Relaxed surfaces of Sb2TeSe5 (Cmcm)

Miller indices refer to the conventional cell with roughly a = 5.8 Å, b = 14.2 Å, c = 13.2 Å. A slab's termination, or an adsorbate's site, needn't be the most stable one. Unless it was free, the lattice is the bulk crystal's, which may come from another functional.

A (130) slab with N added as an adsorbate (1 N, 12 Sb, 30 Se and 6 Te atoms), relaxed in RPBE with the first 34 atoms held:
49
Lattice="10.9421 0 0 0 13.2261 0 0 0 24.9326" pbc="T T F"
Se 5.773 0.643 5.741
Se 5.773 5.97 5.741
Se 2.431 8.015 6.098
Se 5.959 9.92 6.118
Se 2.431 11.824 6.098
Te 7.021 3.307 7.257
Te 3.655 9.92 7.277
Sb 3.699 0.616 7.482
Sb 3.699 5.997 7.482
Sb 7.035 7.395 7.549
Sb 7.035 12.444 7.549
Se 8.531 1.426 8.286
Se 8.531 5.187 8.286
Se 4.918 3.307 8.684
Se 4.919 7.416 9.42
Se 4.919 12.423 9.42
Se 1.296 0.803 9.451
Se 1.296 5.81 9.451
Se 8.997 8.078 9.957
Se 1.7 9.92 9.954
Se 8.997 11.761 9.957
Te 2.605 3.307 11.081
Sb 2.655 7.376 11.144
Sb 2.655 12.464 11.144
Sb 10.067 0.763 11.289
Sb 10.067 5.851 11.289
Te 10.117 9.92 11.351
Se 3.725 1.465 12.475
Se 0.08 3.307 12.479
Se 3.725 5.148 12.475
Se 7.803 0.803 13.013
Se 7.803 5.81 13.013
Se 0.483 7.416 12.981
Se 0.483 12.423 12.981
Se 6.399 10.499 13.692
Te 8.944 3.078 14.717
Sb 5.535 5.942 14.939
Sb 8.757 12.444 14.88
Sb 9.107 6.944 15.032
Se 3.716 7.9 14.999
Sb 5.161 0.16 15.065
N 4.73 2.072 15.916
Te 5.291 9.909 15.861
Se 3.308 11.666 15.986
Se 10.077 1.279 16.118
Se 10.179 4.872 16.215
Se 5.986 3.191 16.337
Se 6.999 7.102 16.749
Se 6.924 12.574 16.863

A (130) slab with N added as an adsorbate (1 N, 12 Sb, 30 Se and 6 Te atoms), relaxed in RPBE with the first 34 atoms held:
49
Lattice="10.9421 0 0 0 13.2261 0 0 0 24.9326" pbc="T T F"
Se 5.773 0.643 5.741
Se 5.773 5.97 5.741
Se 2.431 8.015 6.098
Se 5.959 9.92 6.118
Se 2.431 11.824 6.098
Te 7.021 3.307 7.257
Te 3.655 9.92 7.277
Sb 3.699 0.616 7.482
Sb 3.699 5.997 7.482
Sb 7.035 7.395 7.549
Sb 7.035 12.444 7.549
Se 8.531 1.426 8.286
Se 8.531 5.187 8.286
Se 4.918 3.307 8.684
Se 4.919 7.416 9.42
Se 4.919 12.423 9.42
Se 1.296 0.803 9.451
Se 1.296 5.81 9.451
Se 8.997 8.078 9.957
Se 1.7 9.92 9.954
Se 8.997 11.761 9.957
Te 2.605 3.307 11.081
Sb 2.655 7.376 11.144
Sb 2.655 12.464 11.144
Sb 10.067 0.763 11.289
Sb 10.067 5.851 11.289
Te 10.117 9.92 11.351
Se 3.725 1.465 12.475
Se 0.08 3.307 12.479
Se 3.725 5.148 12.475
Se 7.803 0.803 13.013
Se 7.803 5.81 13.013
Se 0.483 7.416 12.981
Se 0.483 12.423 12.981
Se 7.788 9.92 13.919
Se 4.143 7.968 14.135
Se 4.143 11.872 14.135
Sb 5.682 1.196 14.814
Sb 5.682 5.417 14.814
Sb 8.95 7.195 15.003
Sb 8.95 12.644 15.003
Te 5.484 9.92 15.088
Te 9.553 3.307 15.262
N 6.027 3.307 15.574
Se 10.685 1.303 16.282
Se 10.685 5.31 16.282
Se 6.939 6.819 16.694
Se 6.939 13.02 16.694
Se 7.332 3.307 16.849

A (130) slab (12 Sb, 30 Se and 6 Te atoms), relaxed in RPBE with the first 34 atoms held:
48
Lattice="10.9421 0 0 0 13.2261 0 0 0 24.9326" pbc="T T F"
Se 5.773 0.643 5.741
Se 5.773 5.97 5.741
Se 2.431 8.015 6.098
Se 5.959 9.92 6.118
Se 2.431 11.824 6.098
Te 7.021 3.307 7.257
Te 3.655 9.92 7.277
Sb 3.699 0.616 7.482
Sb 3.699 5.997 7.482
Sb 7.035 7.395 7.549
Sb 7.035 12.444 7.549
Se 8.531 1.426 8.286
Se 8.531 5.187 8.286
Se 4.918 3.307 8.684
Se 4.919 7.416 9.42
Se 4.919 12.423 9.42
Se 1.296 0.803 9.451
Se 1.296 5.81 9.451
Se 8.997 8.078 9.957
Se 1.7 9.92 9.954
Se 8.997 11.761 9.957
Te 2.605 3.307 11.081
Sb 2.655 7.376 11.144
Sb 2.655 12.464 11.144
Sb 10.067 0.763 11.289
Sb 10.067 5.851 11.289
Te 10.117 9.92 11.351
Se 3.725 1.465 12.475
Se 0.08 3.307 12.479
Se 3.725 5.148 12.475
Se 7.803 0.803 13.013
Se 7.803 5.81 13.013
Se 0.483 7.416 12.981
Se 0.483 12.423 12.981
Se 7.793 9.92 13.748
Se 4.181 8.041 14.152
Se 4.181 11.798 14.152
Sb 5.683 0.781 14.877
Sb 5.683 5.832 14.877
Sb 9.02 7.228 14.951
Sb 9.02 12.611 14.951
Te 9.059 3.307 15.159
Te 5.696 9.92 15.182
Se 10.284 1.405 16.34
Se 6.755 3.307 16.317
Se 10.284 5.208 16.34
Se 6.947 7.254 16.689
Se 6.947 12.585 16.689

A (130) slab with H added as an adsorbate (1 H, 12 Sb, 30 Se and 6 Te atoms), relaxed in RPBE with the first 34 atoms held:
49
Lattice="10.9421 0 0 0 13.2261 0 0 0 24.9326" pbc="T T F"
Se 5.773 0.643 5.741
Se 5.773 5.97 5.741
Se 2.431 8.015 6.098
Se 5.959 9.92 6.118
Se 2.431 11.824 6.098
Te 7.021 3.307 7.257
Te 3.655 9.92 7.277
Sb 3.699 0.616 7.482
Sb 3.699 5.997 7.482
Sb 7.035 7.395 7.549
Sb 7.035 12.444 7.549
Se 8.531 1.426 8.286
Se 8.531 5.187 8.286
Se 4.918 3.307 8.684
Se 4.919 7.416 9.42
Se 4.919 12.423 9.42
Se 1.296 0.803 9.451
Se 1.296 5.81 9.451
Se 8.997 8.078 9.957
Se 1.7 9.92 9.954
Se 8.997 11.761 9.957
Te 2.605 3.307 11.081
Sb 2.655 7.376 11.144
Sb 2.655 12.464 11.144
Sb 10.067 0.763 11.289
Sb 10.067 5.851 11.289
Te 10.117 9.92 11.351
Se 3.725 1.465 12.475
Se 0.08 3.307 12.479
Se 3.725 5.148 12.475
Se 7.803 0.803 13.013
Se 7.803 5.81 13.013
Se 0.483 7.416 12.981
Se 0.483 12.423 12.981
Se 7.328 9.92 13.826
Te 9.219 3.307 14.685
Se 3.85 8.047 14.672
Se 3.85 11.792 14.672
Sb 5.442 0.74 14.923
Sb 5.442 5.873 14.923
Sb 8.918 7.182 14.983
Sb 8.918 12.657 14.983
Te 5.538 9.92 15.543
Se 10.292 1.476 16.121
Se 10.292 5.137 16.121
Se 4.557 3.307 16.322
Se 6.904 7.015 16.791
Se 6.904 12.824 16.791
H 5.712 3.307 17.254

A (130) slab with H added as an adsorbate (1 H, 12 Sb, 30 Se and 6 Te atoms), relaxed in RPBE with the first 34 atoms held:
49
Lattice="10.9421 0 0 0 13.2261 0 0 0 24.9326" pbc="T T F"
Se 5.773 0.643 5.741
Se 5.773 5.97 5.741
Se 2.431 8.015 6.098
Se 5.959 9.92 6.118
Se 2.431 11.824 6.098
Te 7.021 3.307 7.257
Te 3.655 9.92 7.277
Sb 3.699 0.616 7.482
Sb 3.699 5.997 7.482
Sb 7.035 7.395 7.549
Sb 7.035 12.444 7.549
Se 8.531 1.426 8.286
Se 8.531 5.187 8.286
Se 4.918 3.307 8.684
Se 4.919 7.416 9.42
Se 4.919 12.423 9.42
Se 1.296 0.803 9.451
Se 1.296 5.81 9.451
Se 8.997 8.078 9.957
Se 1.7 9.92 9.954
Se 8.997 11.761 9.957
Te 2.605 3.307 11.081
Sb 2.655 7.376 11.144
Sb 2.655 12.464 11.144
Sb 10.067 0.763 11.289
Sb 10.067 5.851 11.289
Te 10.117 9.92 11.351
Se 3.725 1.465 12.475
Se 0.08 3.307 12.479
Se 3.725 5.148 12.475
Se 7.803 0.803 13.013
Se 7.803 5.81 13.013
Se 0.483 7.416 12.981
Se 0.483 12.423 12.981
H 0.973 3.313 13.67
Se 7.746 9.92 13.719
Se 4.124 8.055 14.184
Se 4.125 11.766 14.17
Sb 5.611 0.718 14.854
Sb 5.621 5.866 14.864
Sb 9.002 7.229 14.95
Sb 8.995 12.608 14.955
Te 8.874 3.304 15.203
Te 5.692 9.909 15.215
Se 10.203 1.425 16.342
Se 10.207 5.179 16.337
Se 6.601 3.31 16.381
Se 6.917 7.277 16.677
Se 6.909 12.553 16.679

A (130) slab with OH added as an adsorbate (1 H, 1 O, 12 Sb, 30 Se and 6 Te atoms), relaxed in RPBE with the first 34 atoms held:
50
Lattice="10.9421 0 0 0 13.2261 0 0 0 24.9326" pbc="T T F"
Se 5.773 0.643 5.741
Se 5.773 5.97 5.741
Se 2.431 8.015 6.098
Se 5.959 9.92 6.118
Se 2.431 11.824 6.098
Te 7.021 3.307 7.257
Te 3.655 9.92 7.277
Sb 3.699 0.616 7.482
Sb 3.699 5.997 7.482
Sb 7.035 7.395 7.549
Sb 7.035 12.444 7.549
Se 8.531 1.426 8.286
Se 8.531 5.187 8.286
Se 4.918 3.307 8.684
Se 4.919 7.416 9.42
Se 4.919 12.423 9.42
Se 1.296 0.803 9.451
Se 1.296 5.81 9.451
Se 8.997 8.078 9.957
Se 1.7 9.92 9.954
Se 8.997 11.761 9.957
Te 2.605 3.307 11.081
Sb 2.655 7.376 11.144
Sb 2.655 12.464 11.144
Sb 10.067 0.763 11.289
Sb 10.067 5.851 11.289
Te 10.117 9.92 11.351
Se 3.725 1.465 12.475
Se 0.08 3.307 12.479
Se 3.725 5.148 12.475
Se 7.803 0.803 13.013
Se 7.803 5.81 13.013
Se 0.483 7.416 12.981
Se 0.483 12.423 12.981
Se 7.538 10.042 13.656
Se 4.106 8.064 14.148
Se 3.846 11.781 14.336
Sb 5.608 5.979 14.832
Sb 8.845 12.489 14.876
Sb 9.006 7.107 15.034
Te 8.88 3.14 15.133
Te 5.554 10.092 15.236
Sb 5.336 0.929 15.298
Se 10.149 5.073 16.337
Se 10.13 1.327 16.356
Se 6.613 3.242 16.408
H 3.181 0.749 16.566
O 3.964 1.306 16.719
Se 6.905 7.258 16.701
Se 6.873 12.487 16.722

A (130) slab with C added as an adsorbate (1 C, 12 Sb, 30 Se and 6 Te atoms), relaxed in RPBE with the first 34 atoms held:
49
Lattice="10.9421 0 0 0 13.2261 0 0 0 24.9326" pbc="T T F"
Se 5.773 0.643 5.741
Se 5.773 5.97 5.741
Se 2.431 8.015 6.098
Se 5.959 9.92 6.118
Se 2.431 11.824 6.098
Te 7.021 3.307 7.257
Te 3.655 9.92 7.277
Sb 3.699 0.616 7.482
Sb 3.699 5.997 7.482
Sb 7.035 7.395 7.549
Sb 7.035 12.444 7.549
Se 8.531 1.426 8.286
Se 8.531 5.187 8.286
Se 4.918 3.307 8.684
Se 4.919 7.416 9.42
Se 4.919 12.423 9.42
Se 1.296 0.803 9.451
Se 1.296 5.81 9.451
Se 8.997 8.078 9.957
Se 1.7 9.92 9.954
Se 8.997 11.761 9.957
Te 2.605 3.307 11.081
Sb 2.655 7.376 11.144
Sb 2.655 12.464 11.144
Sb 10.067 0.763 11.289
Sb 10.067 5.851 11.289
Te 10.117 9.92 11.351
Se 3.725 1.465 12.475
Se 0.08 3.307 12.479
Se 3.725 5.148 12.475
Se 7.803 0.803 13.013
Se 7.803 5.81 13.013
Se 0.483 7.416 12.981
Se 0.483 12.423 12.981
Se 7.588 9.93 13.694
Se 4.142 7.923 14.273
Se 3.905 11.469 14.321
Te 9.007 3.237 14.65
Sb 5.632 5.864 14.867
Sb 9.112 7.128 14.95
Sb 8.902 12.578 14.883
Sb 5.122 0.428 15.132
Te 5.759 9.788 15.375
Se 10.215 5.044 16.131
Se 9.992 1.475 16.281
C 3.621 0.801 16.694
Se 6.941 7.2 16.708
Se 6.81 12.492 16.766
Se 2.194 1.521 17.238

A (130) slab with C added as an adsorbate (1 C, 12 Sb, 30 Se and 6 Te atoms), relaxed in RPBE with the first 34 atoms held:
49
Lattice="10.9421 0 0 0 13.2261 0 0 0 24.9326" pbc="T T F"
Se 5.773 0.643 5.741
Se 5.773 5.97 5.741
Se 2.431 8.015 6.098
Se 5.959 9.92 6.118
Se 2.431 11.824 6.098
Te 7.021 3.307 7.257
Te 3.655 9.92 7.277
Sb 3.699 0.616 7.482
Sb 3.699 5.997 7.482
Sb 7.035 7.395 7.549
Sb 7.035 12.444 7.549
Se 8.531 1.426 8.286
Se 8.531 5.187 8.286
Se 4.918 3.307 8.684
Se 4.919 7.416 9.42
Se 4.919 12.423 9.42
Se 1.296 0.803 9.451
Se 1.296 5.81 9.451
Se 8.997 8.078 9.957
Se 1.7 9.92 9.954
Se 8.997 11.761 9.957
Te 2.605 3.307 11.081
Sb 2.655 7.376 11.144
Sb 2.655 12.464 11.144
Sb 10.067 0.763 11.289
Sb 10.067 5.851 11.289
Te 10.117 9.92 11.351
Se 3.725 1.465 12.475
Se 0.08 3.307 12.479
Se 3.725 5.148 12.475
Se 7.803 0.803 13.013
Se 7.803 5.81 13.013
Se 0.483 7.416 12.981
Se 0.483 12.423 12.981
Se 7.694 9.92 13.711
Se 4.152 8.069 14.25
Se 4.152 11.77 14.25
Te 9.085 3.307 14.681
Sb 5.576 0.661 14.858
Sb 5.576 5.952 14.858
Sb 9.061 7.189 14.932
Sb 9.061 12.65 14.932
Te 5.817 9.92 15.34
Se 10.239 1.505 16.139
Se 10.239 5.108 16.139
C 4.534 3.307 16.423
Se 6.93 7.242 16.707
Se 6.93 12.597 16.707
Se 3.144 3.307 17.395

A (130) slab with C added as an adsorbate (1 C, 12 Sb, 30 Se and 6 Te atoms), relaxed in RPBE with the first 34 atoms held:
49
Lattice="10.9421 0 0 0 13.2261 0 0 0 24.9326" pbc="T T F"
Se 5.773 0.643 5.741
Se 5.773 5.97 5.741
Se 2.431 8.015 6.098
Se 5.959 9.92 6.118
Se 2.431 11.824 6.098
Te 7.021 3.307 7.257
Te 3.655 9.92 7.277
Sb 3.699 0.616 7.482
Sb 3.699 5.997 7.482
Sb 7.035 7.395 7.549
Sb 7.035 12.444 7.549
Se 8.531 1.426 8.286
Se 8.531 5.187 8.286
Se 4.918 3.307 8.684
Se 4.919 7.416 9.42
Se 4.919 12.423 9.42
Se 1.296 0.803 9.451
Se 1.296 5.81 9.451
Se 8.997 8.078 9.957
Se 1.7 9.92 9.954
Se 8.997 11.761 9.957
Te 2.605 3.307 11.081
Sb 2.655 7.376 11.144
Sb 2.655 12.464 11.144
Sb 10.067 0.763 11.289
Sb 10.067 5.851 11.289
Te 10.117 9.92 11.351
Se 3.725 1.465 12.475
Se 0.08 3.307 12.479
Se 3.725 5.148 12.475
Se 7.803 0.803 13.013
Se 7.803 5.81 13.013
Se 0.483 7.416 12.981
Se 0.483 12.423 12.981
Se 7.455 9.932 13.98
C 0.492 3.299 14.265
Se 3.849 7.985 14.443
Se 3.837 11.861 14.446
Sb 5.554 1.055 14.941
Sb 5.557 5.556 14.942
Sb 8.807 7.242 15.032
Sb 8.793 12.574 15.024
Te 5.262 9.927 15.346
Te 9.539 3.294 15.37
Se 5.491 3.305 16.437
Se 10.441 1.226 16.488
Se 10.451 5.376 16.468
Se 6.876 6.864 16.804
Se 6.867 12.963 16.8

A (130) slab with C added as an adsorbate (1 C, 12 Sb, 30 Se and 6 Te atoms), relaxed in RPBE with the first 34 atoms held:
49
Lattice="10.9421 0 0 0 13.2261 0 0 0 24.9326" pbc="T T F"
Se 5.773 0.643 5.741
Se 5.773 5.97 5.741
Se 2.431 8.015 6.098
Se 5.959 9.92 6.118
Se 2.431 11.824 6.098
Te 7.021 3.307 7.257
Te 3.655 9.92 7.277
Sb 3.699 0.616 7.482
Sb 3.699 5.997 7.482
Sb 7.035 7.395 7.549
Sb 7.035 12.444 7.549
Se 8.531 1.426 8.286
Se 8.531 5.187 8.286
Se 4.918 3.307 8.684
Se 4.919 7.416 9.42
Se 4.919 12.423 9.42
Se 1.296 0.803 9.451
Se 1.296 5.81 9.451
Se 8.997 8.078 9.957
Se 1.7 9.92 9.954
Se 8.997 11.761 9.957
Te 2.605 3.307 11.081
Sb 2.655 7.376 11.144
Sb 2.655 12.464 11.144
Sb 10.067 0.763 11.289
Sb 10.067 5.851 11.289
Te 10.117 9.92 11.351
Se 3.725 1.465 12.475
Se 0.08 3.307 12.479
Se 3.725 5.148 12.475
Se 7.803 0.803 13.013
Se 7.803 5.81 13.013
Se 0.483 7.416 12.981
Se 0.483 12.423 12.981
C 1.895 3.307 13.11
Se 7.723 9.92 13.745
Se 4.033 7.975 14.122
Se 4.033 11.864 14.122
Te 9.283 3.307 14.887
Sb 5.74 1.051 14.951
Sb 5.74 5.563 14.951
Sb 8.936 7.273 14.963
Te 5.422 9.92 14.989
Sb 8.936 12.566 14.963
Se 10.4 1.433 16.148
Se 10.4 5.18 16.148
Se 6.543 3.307 16.316
Se 6.935 7.084 16.713
Se 6.935 12.755 16.713

A (010) slab (8 Sb, 20 Se and 4 Te atoms), relaxed in r2SCAN+rVV10 with the first 14 atoms held:
32
Lattice="5.6854 0 0 0 13.2464 0 0 0 26.367" pbc="T T F"
Te 2.843 9.935 10.716
Sb 2.843 0.745 10.85
Sb 2.843 5.879 10.85
Se 0 0.753 10.952
Se 0 5.87 10.952
Se 2.843 8.123 12.489
Se 2.843 11.747 12.489
Se 2.843 1.499 13.878
Se 2.843 5.124 13.878
Se 0 7.376 15.415
Se 0 12.494 15.415
Sb 2.843 7.368 15.517
Sb 2.843 12.502 15.517
Te 2.843 3.312 15.651
Se 0 1.484 7.062
Se 0 5.14 7.062
Se 2.843 7.368 8.697
Se 2.843 12.502 8.697
Te 0 3.312 8.756
Sb 0 7.282 8.776
Sb 0 12.587 8.776
Se 2.843 3.312 9.365
Se 0 9.935 10.259
Se 0 3.312 16.108
Se 2.843 9.935 17.002
Sb 0 0.659 17.591
Sb 0 5.964 17.591
Te 0 9.935 17.611
Se 2.843 0.745 17.67
Se 2.843 5.878 17.67
Se 0 8.107 19.305
Se 0 11.763 19.305

A (130) slab (12 Sb, 30 Se and 6 Te atoms), relaxed in r2SCAN+rVV10 with the first 16 atoms held:
48
Lattice="10.8685 0 0 0 13.2464 0 0 0 24.8758" pbc="T T F"
Se 1.099 0.753 10.665
Se 1.099 5.87 10.665
Se 8.784 8.123 11.22
Se 1.533 9.935 11.214
Se 8.784 11.747 11.22
Te 2.363 3.312 12.264
Sb 2.446 7.368 12.369
Sb 2.446 12.502 12.369
Sb 9.8 0.745 12.506
Sb 9.8 5.879 12.506
Te 9.883 9.935 12.612
Se 3.462 1.499 13.655
Se 10.713 3.312 13.662
Se 3.462 5.124 13.655
Se 0.278 7.376 14.211
Se 0.278 12.494 14.211
Se 5.614 0.664 6.865
Se 5.614 5.959 6.865
Se 2.31 8.116 7.438
Se 5.777 9.935 7.428
Se 2.31 11.753 7.438
Sb 3.52 0.666 8.467
Sb 3.52 5.957 8.467
Te 6.798 3.312 8.578
Sb 6.931 7.359 8.618
Sb 6.931 12.511 8.618
Te 3.584 9.935 8.653
Se 8.256 1.465 9.595
Se 8.256 5.158 9.595
Se 4.66 3.312 9.865
Se 4.877 7.224 10.299
Se 4.877 12.645 10.299
Se 7.369 0.601 14.577
Se 7.369 6.022 14.577
Se 7.586 9.935 15.011
Se 3.99 8.088 15.281
Se 3.99 11.781 15.281
Te 8.662 3.312 16.223
Sb 5.315 0.736 16.258
Sb 5.315 5.888 16.258
Te 5.449 9.935 16.298
Sb 8.726 7.289 16.409
Sb 8.726 12.58 16.409
Se 9.936 1.493 17.438
Se 6.469 3.312 17.447
Se 9.936 5.13 17.438
Se 6.632 7.287 18.011
Se 6.632 12.582 18.011
